Relaxed point defects in BaSn2O5 (Pnma)

Each is one defect in a periodic cell, named by the atoms that it adds and removes. Nearby atoms may have rearranged, and its site needn't be the most stable one. Unless it was free, the lattice is the bulk crystal's, which may come from another functional.

One O vacancy (Ba12O59Sn24, charge +2), loosely relaxed in r2SCAN:
95
Lattice="-10.3255 0 0 0 0 -11.3356 0 -12.3064 0" pbc="T T T"
O -6.056 -11.279 -11.032
O -6.191 -7.227 -11.017
O -6.191 -3.024 -11.015
O -1.157 -9.256 -10.559
Sn -6.281 -5.126 -10.555
O -1.158 -1 -10.558
Sn -6.263 -9.247 -10.491
O -1.162 -5.127 -10.534
Sn -6.263 -1.004 -10.489
O -3.213 -7.182 -10.288
O -3.213 -3.076 -10.287
O -3.169 -11.281 -10.206
Sn -2.96 -5.13 -9.795
Sn -2.939 -9.212 -9.749
Sn -2.94 -1.045 -9.749
Ba -9.955 -11.279 -9.607
Ba -9.929 -7.182 -9.633
Ba -9.929 -3.07 -9.633
O -7.832 -9.321 -9.273
O -7.823 -5.12 -9.296
O -7.833 -0.916 -9.273
O -4.87 -9.223 -9.092
O -4.896 -5.129 -9.146
O -4.87 -1.033 -9.09
O -10.041 -9.284 -7.885
O -10.042 -5.127 -7.918
O -10.042 -0.97 -7.886
O -2.63 -9.239 -7.711
O -2.661 -5.131 -7.75
O -2.631 -1.014 -7.711
Ba -4.774 -7.151 -7.356
Ba -4.773 -3.107 -7.357
Ba -4.744 -11.281 -7.347
Sn -8.108 -9.24 -7.208
Sn -8.115 -5.128 -7.238
Sn -8.108 -1.015 -7.21
O -8.38 -7.189 -6.763
O -8.38 -3.066 -6.764
O -8.334 -11.281 -6.682
O -6.301 -9.22 -6.495
O -6.331 -5.129 -6.459
Sn -1.099 -5.129 -6.508
O -6.302 -1.037 -6.496
Sn -1.084 -1.023 -6.451
Sn -1.083 -9.233 -6.448
O -0.956 -7.185 -6.026
O -0.956 -3.071 -6.028
O -0.915 -11.281 -5.938
O -9.365 -9.23 -5.287
O -9.37 -5.128 -5.34
O -9.366 -1.026 -5.289
O -3.922 -11.28 -4.887
Sn -9.24 -7.168 -4.868
O -4.011 -7.161 -4.877
Sn -9.24 -3.087 -4.868
O -4.011 -3.094 -4.879
Sn -9.224 -11.282 -4.823
O -1.979 -5.128 -4.633
O -1.928 -9.223 -4.536
O -1.928 -1.034 -4.538
Sn -2.154 -11.282 -4.067
Ba -5.47 -9.203 -4.094
Sn -2.216 -7.15 -4.131
Sn -2.217 -3.106 -4.132
Ba -5.469 -1.052 -4.094
Ba -5.584 -5.128 -3.974
O -7.64 -11.285 -3.563
O -7.69 -7.177 -3.614
O -7.69 -3.076 -3.614
O -0.295 -7.129 -3.44
O -0.295 -3.125 -3.441
O -0.192 -11.28 -3.32
O -5.215 -11.281 -2.305
O -5.498 -7.283 -2.227
O -5.498 -2.97 -2.226
O -2.536 -7.204 -2.073
O -2.536 -3.048 -2.073
O -2.388 -11.284 -2.005
Sn -7.069 -11.28 -1.652
Ba -0.478 -9.108 -1.718
Ba -0.403 -5.126 -1.657
Ba -0.478 -1.144 -1.718
Sn -7.418 -7.183 -1.579
Sn -7.418 -3.064 -1.578
O -7.141 -5.124 -1.106
O -7.395 -9.392 -0.994
O -7.395 -0.859 -0.991
Sn -3.94 -11.281 -0.773
O -9.191 -7.193 -0.795
Sn -4.096 -7.196 -0.826
O -9.191 -3.054 -0.795
Sn -4.096 -3.062 -0.824
O -4.241 -9.248 -0.353
O -4.266 -5.128 -0.4
O -4.242 -1.008 -0.352

One O vacancy (Ba12O59Sn24, charge +1, atomic moments summing to 0.7 μB), loosely relaxed in r2SCAN:
95
Lattice="-10.3255 0 0 0 0 -11.3356 0 -12.3064 0" pbc="T T T"
O -6.084 -11.28 -10.986
O -6.127 -7.186 -10.983
O -6.128 -3.068 -10.981
O -1.134 -9.274 -10.554
O -1.134 -0.981 -10.553
Sn -6.247 -9.236 -10.507
Sn -6.255 -5.127 -10.527
O -1.144 -5.126 -10.533
Sn -6.247 -1.018 -10.505
O -3.173 -7.187 -10.28
O -3.174 -3.069 -10.279
O -3.195 -11.28 -10.25
Sn -2.931 -9.233 -9.772
Sn -2.939 -5.129 -9.785
Sn -2.931 -1.021 -9.772
Ba -9.927 -7.178 -9.65
Ba -9.902 -11.279 -9.617
Ba -9.926 -3.075 -9.649
O -7.816 -9.274 -9.276
O -7.812 -5.125 -9.283
O -7.817 -0.971 -9.276
O -4.86 -9.22 -9.096
O -4.867 -5.128 -9.118
O -4.859 -1.034 -9.095
O -10.041 -9.262 -7.901
O -10.038 -5.127 -7.911
O -10.041 -0.991 -7.902
O -2.627 -9.245 -7.725
O -2.648 -5.128 -7.737
O -2.628 -1.005 -7.726
Ba -4.751 -11.281 -7.338
Ba -4.765 -7.168 -7.346
Ba -4.764 -3.087 -7.347
Sn -8.108 -9.233 -7.221
Sn -8.113 -5.128 -7.233
Sn -8.107 -1.02 -7.221
O -8.374 -7.184 -6.754
O -8.374 -3.07 -6.755
O -8.371 -11.28 -6.745
O -6.311 -9.225 -6.478
Sn -1.082 -9.229 -6.464
O -6.324 -5.128 -6.469
Sn -1.091 -5.127 -6.494
O -6.311 -1.03 -6.478
Sn -1.083 -1.023 -6.465
O -0.928 -11.279 -5.963
O -0.96 -7.181 -6.027
O -0.961 -3.072 -6.029
O -9.379 -9.226 -5.308
O -9.374 -5.127 -5.327
O -9.38 -1.029 -5.309
Sn -9.238 -11.281 -4.853
O -3.965 -11.28 -4.865
Sn -9.236 -7.172 -4.861
O -4.015 -7.174 -4.873
Sn -9.235 -3.082 -4.861
O -4.015 -3.08 -4.874
O -1.937 -9.226 -4.557
O -1.979 -5.127 -4.617
O -1.937 -1.028 -4.558
Sn -2.184 -11.28 -4.077
Sn -2.221 -7.161 -4.127
Sn -2.221 -3.093 -4.129
Ba -5.528 -9.224 -4.028
Ba -5.582 -5.128 -3.991
Ba -5.525 -1.031 -4.028
O -7.627 -11.285 -3.675
O -7.689 -7.174 -3.605
O -7.688 -3.078 -3.606
O -0.227 -11.28 -3.351
O -0.297 -7.148 -3.443
O -0.297 -3.105 -3.444
O -5.432 -11.281 -2.24
O -5.471 -7.21 -2.226
O -5.471 -3.045 -2.227
O -2.523 -7.206 -2.069
O -2.523 -3.045 -2.069
O -2.492 -11.285 -2.031
Ba -0.476 -9.135 -1.714
Ba -0.405 -5.127 -1.67
Ba -0.476 -1.119 -1.714
Sn -7.359 -11.283 -1.612
Sn -7.4 -7.176 -1.558
Sn -7.399 -3.077 -1.558
O -7.134 -5.126 -1.075
O -7.236 -9.245 -1.013
O -7.233 -1.011 -1.011
Sn -4.068 -11.282 -0.799
O -9.199 -7.178 -0.807
Sn -4.083 -7.185 -0.813
O -9.198 -3.074 -0.807
Sn -4.083 -3.071 -0.813
O -4.215 -9.233 -0.354
O -4.21 -5.128 -0.37
O -4.217 -1.023 -0.353

One Ba vacancy (Ba11O60Sn24, charge -2), loosely relaxed in r2SCAN:
95
Lattice="-10.3255 0 0 0 0 -11.3356 0 -12.3064 0" pbc="T T T"
O -6.125 -11.28 -10.975
O -6.105 -7.167 -11.01
O -6.104 -3.088 -11.01
O -1.239 -8.989 -10.619
O -1.236 -1.252 -10.617
Sn -6.249 -9.222 -10.53
Sn -6.256 -5.127 -10.528
O -1.188 -5.121 -10.533
Sn -6.249 -1.032 -10.53
O -3.156 -11.279 -10.293
O -3.312 -7.159 -10.205
O -3.309 -3.095 -10.207
Sn -2.93 -9.238 -9.757
Sn -2.972 -5.127 -9.754
Sn -2.931 -1.014 -9.758
Ba -9.904 -7.223 -9.664
Ba -9.9 -3.025 -9.66
O -7.807 -5.12 -9.273
O -7.714 -8.953 -9.236
O -7.717 -1.282 -9.239
O -4.863 -9.285 -9.109
O -4.909 -5.127 -9.08
O -4.863 -0.97 -9.11
O -10.042 -9.201 -7.911
O -10.048 -5.129 -7.898
O -10.044 -1.047 -7.912
O -2.674 -9.221 -7.702
O -2.668 -5.131 -7.702
O -2.676 -1.034 -7.704
Ba -4.813 -7.206 -7.366
Ba -4.814 -3.05 -7.367
Ba -4.769 -11.283 -7.321
Sn -8.137 -9.256 -7.266
Sn -8.139 -0.998 -7.267
Sn -8.121 -5.128 -7.222
O -8.335 -11.28 -6.71
O -8.35 -7.175 -6.718
O -8.353 -3.081 -6.72
Sn -1.082 -9.251 -6.504
O -6.345 -9.247 -6.466
O -6.323 -5.129 -6.459
Sn -1.097 -5.13 -6.469
O -6.346 -1.011 -6.467
Sn -1.084 -1.005 -6.506
O -0.967 -11.281 -6.01
O -0.959 -7.179 -6.01
O -0.96 -3.079 -6.013
O -9.377 -9.236 -5.302
O -9.389 -5.129 -5.295
O -9.378 -1.021 -5.303
O -4.008 -11.282 -4.852
Sn -9.239 -7.192 -4.854
O -3.998 -7.185 -4.888
Sn -9.24 -3.065 -4.856
O -3.999 -3.073 -4.889
Sn -9.222 -11.282 -4.846
O -1.976 -9.237 -4.612
O -1.968 -5.129 -4.574
O -1.978 -1.021 -4.616
Sn -2.202 -11.283 -4.108
Sn -2.206 -7.198 -4.108
Sn -2.206 -3.059 -4.108
Ba -5.563 -9.235 -4.006
Ba -5.524 -5.129 -4.007
Ba -5.562 -1.024 -4.008
O -7.634 -11.285 -3.64
O -7.666 -7.175 -3.62
O -7.667 -3.081 -3.621
O -0.285 -11.282 -3.435
O -0.282 -7.203 -3.42
O -0.283 -3.055 -3.421
O -5.431 -7.18 -2.251
O -5.431 -3.077 -2.252
O -5.441 -11.283 -2.234
O -2.517 -11.283 -2.063
O -2.529 -7.155 -2.064
O -2.528 -3.099 -2.064
Ba -0.415 -5.13 -1.663
Sn -7.365 -11.283 -1.565
Ba -0.33 -9.285 -1.577
Sn -7.359 -7.173 -1.573
Sn -7.36 -3.084 -1.574
Ba -0.325 -0.97 -1.581
O -7.113 -9.217 -1.085
O -7.103 -5.128 -1.096
O -7.113 -1.041 -1.084
O -9.158 -11.28 -0.899
Sn -4.066 -11.281 -0.808
Sn -4.071 -7.181 -0.799
O -9.15 -7.148 -0.817
O -9.15 -3.108 -0.816
Sn -4.071 -3.075 -0.8
O -4.235 -9.23 -0.363
O -4.219 -5.127 -0.359
O -4.233 -1.025 -0.363

One Ba vacancy (Ba11O60Sn24, charge -1, atomic moments summing to 0.8 μB), loosely relaxed in r2SCAN:
95
Lattice="-10.3255 0 0 0 0 -11.3356 0 -12.3064 0" pbc="T T T"
O -6.137 -11.28 -10.978
O -6.088 -7.17 -11.009
O -6.089 -3.083 -11.009
O -1.254 -8.985 -10.622
O -1.261 -1.26 -10.615
Sn -6.256 -9.219 -10.525
Sn -6.246 -5.126 -10.528
O -1.17 -5.122 -10.535
Sn -6.258 -1.033 -10.527
O -3.119 -11.282 -10.295
O -3.264 -7.179 -10.219
O -3.265 -3.076 -10.219
Sn -2.95 -5.128 -9.754
Sn -2.963 -9.248 -9.735
Sn -2.967 -1.007 -9.734
Ba -9.867 -7.193 -9.647
Ba -9.878 -3.047 -9.648
O -7.794 -5.115 -9.27
O -7.728 -8.961 -9.244
O -7.734 -1.273 -9.247
O -4.881 -9.294 -9.097
O -4.883 -5.127 -9.093
O -4.884 -0.962 -9.096
O -10.051 -9.202 -7.925
O -10.04 -5.128 -7.896
O -10.054 -1.045 -7.924
O -2.674 -9.23 -7.704
O -2.659 -5.131 -7.707
O -2.676 -1.023 -7.705
Ba -4.824 -7.198 -7.356
Ba -4.824 -3.06 -7.355
Ba -4.803 -11.282 -7.291
Sn -8.144 -9.256 -7.27
Sn -8.146 -0.997 -7.271
Sn -8.115 -5.128 -7.215
O -8.335 -11.28 -6.709
O -8.352 -7.176 -6.724
O -8.355 -3.079 -6.728
O -6.355 -9.243 -6.464
Sn -1.078 -9.249 -6.503
O -6.318 -5.129 -6.457
Sn -1.093 -5.129 -6.47
O -6.357 -1.015 -6.465
Sn -1.08 -1.006 -6.503
O -0.962 -11.281 -6.002
O -0.959 -7.181 -6.012
O -0.962 -3.077 -6.013
O -9.382 -9.238 -5.308
O -9.387 -5.128 -5.298
O -9.385 -1.02 -5.309
Sn -9.224 -11.282 -4.851
Sn -9.237 -7.19 -4.861
O -4.002 -7.187 -4.886
Sn -9.238 -3.066 -4.862
O -4.003 -3.073 -4.886
O -4.005 -11.282 -4.84
O -1.968 -9.238 -4.608
O -1.968 -5.129 -4.576
O -1.971 -1.021 -4.61
Sn -2.197 -11.284 -4.106
Sn -2.208 -7.194 -4.115
Sn -2.209 -3.063 -4.115
Ba -5.566 -9.228 -4.013
Ba -5.528 -5.129 -4.002
Ba -5.563 -1.032 -4.014
O -7.657 -11.286 -3.609
O -7.671 -7.179 -3.618
O -7.671 -3.078 -3.619
O -0.272 -11.286 -3.423
O -0.283 -7.196 -3.427
O -0.284 -3.06 -3.427
O -5.427 -11.283 -2.238
O -5.434 -7.189 -2.249
O -5.434 -3.068 -2.249
O -2.499 -11.285 -2.055
O -2.522 -7.179 -2.063
O -2.523 -3.077 -2.062
Ba -0.416 -5.129 -1.67
Sn -7.341 -11.282 -1.561
Ba -0.349 -9.246 -1.642
Sn -7.361 -7.173 -1.575
Sn -7.362 -3.083 -1.576
Ba -0.357 -1.015 -1.628
O -7.129 -9.229 -1.078
O -7.1 -5.127 -1.09
O -7.13 -1.028 -1.078
O -9.183 -11.282 -0.917
Sn -4.054 -11.282 -0.813
O -9.151 -7.156 -0.816
Sn -4.07 -7.183 -0.804
O -9.152 -3.099 -0.815
Sn -4.071 -3.073 -0.804
O -4.199 -5.127 -0.354
O -4.228 -9.239 -0.347
O -4.228 -1.018 -0.346

One Sn vacancy (Ba12O60Sn23, charge -4), loosely relaxed in r2SCAN:
95
Lattice="-10.3255 0 0 0 0 -11.3356 0 -12.3064 0" pbc="T T T"
O -6.052 -7.155 -10.985
O -6.052 -3.1 -10.985
O -6.187 -11.28 -10.852
O -1.177 -9.234 -10.614
O -1.158 -5.129 -10.561
O -1.176 -1.023 -10.614
Sn -6.255 -9.215 -10.461
Sn -6.232 -5.127 -10.527
Sn -6.254 -1.038 -10.46
O -3.182 -7.159 -10.25
O -3.18 -3.096 -10.249
O -3.189 -11.281 -10.12
Sn -2.935 -5.128 -9.756
Ba -9.904 -11.281 -9.671
Sn -2.912 -9.198 -9.714
Ba -9.942 -7.216 -9.651
Ba -9.941 -3.04 -9.651
Sn -2.911 -1.057 -9.714
O -7.784 -8.902 -9.252
O -7.803 -5.125 -9.306
O -7.786 -1.349 -9.254
O -4.857 -9.23 -9.052
O -4.869 -5.128 -9.088
O -4.856 -1.026 -9.051
O -10.062 -9.285 -7.957
O -10.062 -0.971 -7.958
O -10.05 -5.128 -7.935
O -2.586 -9.023 -7.711
O -2.646 -5.125 -7.72
O -2.587 -1.225 -7.711
O -7.968 -11.282 -7.631
Ba -4.787 -11.282 -7.266
Ba -4.798 -7.201 -7.297
Sn -8.109 -5.128 -7.251
Ba -4.797 -3.054 -7.297
Sn -8.135 -9.319 -7.196
Sn -8.135 -0.938 -7.199
O -8.333 -7.151 -6.803
O -8.333 -3.105 -6.805
O -6.314 -5.129 -6.46
Sn -1.076 -5.127 -6.479
Sn -1.01 -9.296 -6.426
O -6.327 -9.209 -6.418
O -6.327 -1.048 -6.419
Sn -1.01 -0.959 -6.427
O -1.465 -11.281 -6.223
O -0.963 -7.151 -6.041
O -0.963 -3.104 -6.041
O -9.403 -9.164 -5.433
O -9.403 -1.09 -5.434
O -9.37 -5.128 -5.338
Sn -9.244 -7.21 -4.913
Sn -9.243 -3.046 -4.915
O -4.046 -7.12 -4.842
O -4.046 -3.135 -4.842
O -4.082 -11.28 -4.741
O -2.026 -9.178 -4.61
O -1.964 -5.128 -4.582
O -2.027 -1.078 -4.611
Sn -2.225 -11.283 -4.127
Sn -2.227 -7.179 -4.133
Sn -2.226 -3.078 -4.134
Ba -5.601 -5.128 -3.979
Ba -5.707 -9.317 -3.941
Ba -5.705 -0.939 -3.942
O -7.708 -7.148 -3.601
O -7.708 -3.105 -3.602
O -7.522 -11.283 -3.482
O -0.402 -11.281 -3.493
O -0.289 -7.16 -3.456
O -0.288 -3.097 -3.458
O -5.447 -7.201 -2.233
O -5.446 -3.055 -2.233
O -5.362 -11.282 -2.069
O -2.522 -7.165 -2.063
O -2.522 -3.089 -2.064
O -2.471 -11.284 -1.948
Ba -0.314 -9.337 -1.839
Ba -0.312 -0.92 -1.839
Ba -0.395 -5.128 -1.705
Sn -7.374 -7.183 -1.556
Sn -7.374 -3.072 -1.556
Sn -7.362 -11.282 -1.543
O -7.092 -5.127 -1.092
O -7.116 -9.204 -1.009
O -7.115 -1.052 -1.008
Sn -4.067 -7.192 -0.801
O -9.162 -7.146 -0.794
O -9.162 -3.11 -0.793
Sn -4.066 -3.064 -0.801
O -9.148 -11.28 -0.735
Sn -3.986 -11.282 -0.704
O -4.194 -5.128 -0.36
O -4.2 -9.218 -0.276
O -4.2 -1.039 -0.275

One Sn vacancy (Ba12O60Sn23, charge -3, atomic moments summing to 0.9 μB), loosely relaxed in r2SCAN:
95
Lattice="-10.3255 0 0 0 0 -11.3356 0 -12.3064 0" pbc="T T T"
O -6.048 -7.156 -10.989
O -6.047 -3.097 -10.989
O -6.185 -11.28 -10.896
O -1.159 -9.229 -10.6
O -1.158 -1.03 -10.599
Sn -6.252 -9.207 -10.471
Sn -6.234 -5.126 -10.523
O -1.156 -5.129 -10.547
Sn -6.25 -1.046 -10.471
O -3.185 -7.171 -10.251
O -3.184 -3.086 -10.251
O -3.171 -11.282 -10.2
Sn -2.94 -5.129 -9.762
Ba -9.872 -11.283 -9.667
Sn -2.906 -9.211 -9.732
Sn -2.906 -1.045 -9.732
Ba -9.919 -7.203 -9.636
Ba -9.917 -3.053 -9.638
O -7.781 -8.925 -9.255
O -7.804 -5.119 -9.299
O -7.783 -1.32 -9.258
O -4.847 -9.242 -9.073
O -4.869 -5.129 -9.09
O -4.847 -1.016 -9.072
O -10.057 -9.285 -7.956
O -10.058 -0.973 -7.957
O -10.054 -5.128 -7.919
O -2.588 -9.078 -7.715
O -2.651 -5.126 -7.721
O -2.589 -1.171 -7.714
O -7.965 -11.282 -7.574
Ba -4.858 -11.282 -7.296
Ba -4.788 -7.2 -7.311
Ba -4.788 -3.058 -7.311
Sn -8.138 -9.312 -7.188
Sn -8.108 -5.128 -7.242
Sn -8.138 -0.946 -7.189
O -8.351 -7.148 -6.797
O -8.35 -3.108 -6.796
O -6.312 -5.13 -6.459
Sn -1.089 -5.128 -6.472
Sn -1.007 -9.277 -6.434
O -6.334 -9.186 -6.414
O -6.334 -1.072 -6.415
Sn -1.007 -0.977 -6.433
O -1.362 -11.28 -6.136
O -0.99 -7.156 -6.028
O -0.99 -3.099 -6.028
O -9.42 -9.161 -5.427
O -9.42 -1.093 -5.427
O -9.385 -5.128 -5.327
Sn -9.246 -7.202 -4.907
Sn -9.245 -3.052 -4.907
O -4.109 -11.279 -4.794
O -4.047 -7.17 -4.839
O -4.047 -3.087 -4.84
O -1.993 -9.206 -4.582
O -1.994 -5.128 -4.581
O -1.994 -1.049 -4.583
Sn -2.255 -11.281 -4.188
Sn -2.231 -7.186 -4.127
Sn -2.23 -3.07 -4.128
Ba -5.574 -5.129 -3.989
Ba -5.701 -9.288 -3.947
Ba -5.698 -0.969 -3.947
O -7.711 -7.149 -3.598
O -7.709 -3.102 -3.599
O -7.603 -11.281 -3.463
O -0.292 -7.156 -3.452
O -0.291 -3.101 -3.453
O -0.39 -11.282 -3.401
O -5.445 -7.19 -2.236
O -5.443 -3.066 -2.236
O -5.379 -11.282 -2.128
O -2.461 -11.285 -2.065
O -2.515 -7.179 -2.059
O -2.514 -3.078 -2.059
Ba -0.318 -9.256 -1.746
Ba -0.41 -5.129 -1.681
Ba -0.317 -1.002 -1.747
Sn -7.367 -7.176 -1.555
Sn -7.366 -3.078 -1.556
Sn -7.357 -11.281 -1.503
O -7.1 -5.127 -1.084
O -7.119 -9.206 -1.019
O -7.118 -1.049 -1.019
O -9.167 -11.281 -0.757
Sn -3.977 -11.281 -0.768
O -9.159 -7.152 -0.795
Sn -4.065 -7.189 -0.804
O -9.158 -3.103 -0.797
Sn -4.063 -3.066 -0.804
O -4.19 -5.128 -0.361
O -4.194 -9.231 -0.315
O -4.194 -1.025 -0.314

One interstitial O atom (Ba12O61Sn24, charge -2), loosely relaxed in r2SCAN:
97
Lattice="-10.3255 0 0 0 0 -11.3356 0 -12.3064 0" pbc="T T T"
O -5.998 -7.179 -11.061
O -6.002 -3.035 -11.061
O -6.093 -11.26 -11.021
O -1.148 -9.272 -10.572
O -1.15 -0.945 -10.571
Sn -6.259 -9.189 -10.526
O -1.068 -5.1 -10.538
Sn -6.259 -1.024 -10.525
O -3.218 -11.259 -10.271
O -3.122 -7.179 -10.29
O -3.135 -3.033 -10.284
Sn -6.532 -5.113 -10.23
Sn -2.898 -5.106 -9.857
Sn -2.943 -9.218 -9.81
Sn -2.945 -0.994 -9.809
Ba -9.896 -11.26 -9.656
Ba -9.985 -7.2 -9.671
Ba -9.977 -3.008 -9.667
O -7.801 -9.397 -9.279
O -7.806 -0.829 -9.281
O -4.818 -5.11 -9.232
O -4.866 -9.213 -9.12
O -4.869 -0.998 -9.119
O -7.493 -6.409 -9
O -7.49 -3.819 -9
O -10.037 -9.199 -7.903
O -9.981 -5.107 -7.942
O -10.039 -1.01 -7.9
O -2.631 -9.236 -7.761
O -2.596 -5.106 -7.79
O -2.635 -0.974 -7.76
Ba -4.789 -11.259 -7.373
Ba -4.831 -7.129 -7.432
Sn -8.007 -5.115 -7.43
Ba -4.837 -3.087 -7.431
Sn -8.111 -9.171 -7.236
Sn -8.113 -1.039 -7.233
O -8.371 -11.258 -6.735
O -8.374 -7.164 -6.626
O -8.371 -3.051 -6.629
O -6.317 -9.213 -6.476
Sn -1.094 -9.206 -6.485
Sn -1.052 -5.105 -6.507
O -6.317 -0.998 -6.478
Sn -1.098 -1.006 -6.486
O -6.311 -5.109 -6.446
O -0.979 -11.26 -6.041
O -1.014 -7.161 -6.043
O -1.013 -3.05 -6.047
O -9.422 -9.214 -5.291
O -9.529 -5.106 -5.266
O -9.413 -0.999 -5.289
Sn -9.252 -11.26 -4.868
O -4.043 -11.26 -4.883
O -4.046 -7.185 -4.927
O -4.046 -3.025 -4.93
Sn -9.252 -7.126 -4.824
Sn -9.25 -3.086 -4.825
O -2.001 -9.218 -4.616
O -2.045 -5.106 -4.626
O -2 -0.995 -4.617
Sn -2.258 -7.162 -4.151
Sn -2.259 -3.05 -4.152
Sn -2.245 -11.26 -4.129
Ba -5.587 -9.184 -4.001
Ba -5.551 -5.105 -4.048
Ba -5.588 -1.028 -4.005
O -7.7 -11.257 -3.609
O -7.714 -7.109 -3.553
O -7.714 -3.105 -3.551
O -0.317 -11.261 -3.45
O -0.337 -7.161 -3.442
O -0.337 -3.049 -3.445
O -5.458 -11.26 -2.27
O -5.454 -7.103 -2.276
O -5.454 -3.108 -2.276
O -2.537 -11.264 -2.082
O -2.552 -7.263 -2.111
O -2.553 -2.948 -2.111
Ba -0.406 -9.208 -1.704
Ba -0.465 -5.105 -1.698
Ba -0.407 -1.005 -1.702
Sn -7.374 -11.26 -1.561
Sn -7.354 -7.126 -1.512
Sn -7.353 -3.089 -1.51
O -7.136 -9.202 -1.085
O -7.134 -1.01 -1.087
O -7.158 -5.109 -0.882
O -9.175 -11.261 -0.82
Sn -4.094 -11.259 -0.825
O -9.178 -7.149 -0.805
Sn -4.088 -7.13 -0.821
O -9.177 -3.063 -0.805
Sn -4.089 -3.081 -0.821
O -3.844 -5.105 -0.496
O -4.191 -9.215 -0.384
O -4.192 -0.997 -0.382

One interstitial O atom (Ba12O61Sn24, charge -1, atomic moments summing to 0.9 μB), loosely relaxed in r2SCAN:
97
Lattice="-10.3255 0 0 0 0 -11.3356 0 -12.3064 0" pbc="T T T"
O -6.118 -11.26 -11.004
O -6.016 -7.162 -11.043
O -6.015 -3.051 -11.041
O -1.163 -9.285 -10.569
O -1.107 -5.108 -10.561
O -1.163 -0.926 -10.57
Sn -6.253 -9.194 -10.533
Sn -6.252 -1.018 -10.532
Sn -6.405 -5.108 -10.367
O -3.243 -11.26 -10.259
O -3.137 -7.177 -10.287
O -3.136 -3.035 -10.286
Sn -2.952 -9.22 -9.797
Sn -2.919 -5.107 -9.844
Sn -2.951 -0.992 -9.796
Ba -9.889 -11.259 -9.656
Ba -10.03 -7.202 -9.677
Ba -10.035 -3.012 -9.675
O -7.807 -9.267 -9.284
O -7.807 -0.943 -9.284
O -4.832 -5.106 -9.179
O -4.876 -9.204 -9.113
O -7.558 -6.223 -9.066
O -7.564 -3.993 -9.073
O -4.875 -1.009 -9.112
O -10.04 -9.207 -7.903
O -9.997 -5.108 -7.943
O -10.04 -1.006 -7.904
O -2.641 -9.223 -7.75
O -2.607 -5.107 -7.783
O -2.64 -0.987 -7.75
Ba -4.783 -11.26 -7.356
Ba -4.81 -7.137 -7.392
Ba -4.807 -3.075 -7.391
Sn -8.072 -5.109 -7.297
Sn -8.116 -9.186 -7.23
Sn -8.117 -1.026 -7.231
O -8.368 -11.26 -6.743
O -8.363 -7.166 -6.655
O -8.362 -3.048 -6.657
O -6.32 -9.214 -6.479
Sn -1.096 -9.209 -6.486
O -6.314 -5.106 -6.452
Sn -1.063 -5.106 -6.508
O -6.32 -1.001 -6.48
Sn -1.096 -1.004 -6.486
O -0.97 -11.26 -6.036
O -0.986 -7.159 -6.042
O -0.986 -3.054 -6.043
O -9.402 -9.216 -5.301
O -9.447 -5.107 -5.312
O -9.402 -0.998 -5.302
Sn -9.247 -11.26 -4.865
O -4.029 -11.259 -4.878
O -4.03 -7.17 -4.912
O -4.03 -3.042 -4.911
Sn -9.246 -7.145 -4.835
Sn -9.246 -3.069 -4.837
O -1.987 -9.213 -4.611
O -2.003 -5.106 -4.624
O -1.987 -1 -4.612
Sn -2.233 -11.26 -4.124
Sn -2.24 -7.159 -4.142
Sn -2.24 -3.053 -4.143
Ba -5.575 -9.195 -4.01
Ba -5.554 -5.106 -4.029
Ba -5.576 -1.018 -4.011
O -7.692 -11.261 -3.614
O -7.702 -7.126 -3.575
O -7.703 -3.086 -3.574
O -0.307 -11.26 -3.446
O -0.318 -7.156 -3.443
O -0.318 -3.057 -3.444
O -5.458 -11.26 -2.255
O -5.454 -7.126 -2.268
O -5.455 -3.088 -2.266
O -2.53 -11.263 -2.076
O -2.538 -7.227 -2.098
O -2.538 -2.986 -2.099
Ba -0.404 -9.211 -1.705
Ba -0.421 -5.107 -1.705
Ba -0.404 -1.002 -1.705
Sn -7.379 -11.261 -1.566
Sn -7.364 -7.144 -1.536
Sn -7.365 -3.071 -1.534
O -7.131 -9.204 -1.083
O -7.13 -1.011 -1.082
O -7.154 -5.108 -0.951
O -9.174 -11.26 -0.817
Sn -4.085 -11.26 -0.824
O -9.173 -7.155 -0.8
Sn -4.082 -7.142 -0.824
O -9.174 -3.058 -0.8
Sn -4.082 -3.071 -0.823
O -4.208 -9.214 -0.373
O -3.982 -5.107 -0.44
O -4.207 -0.999 -0.372
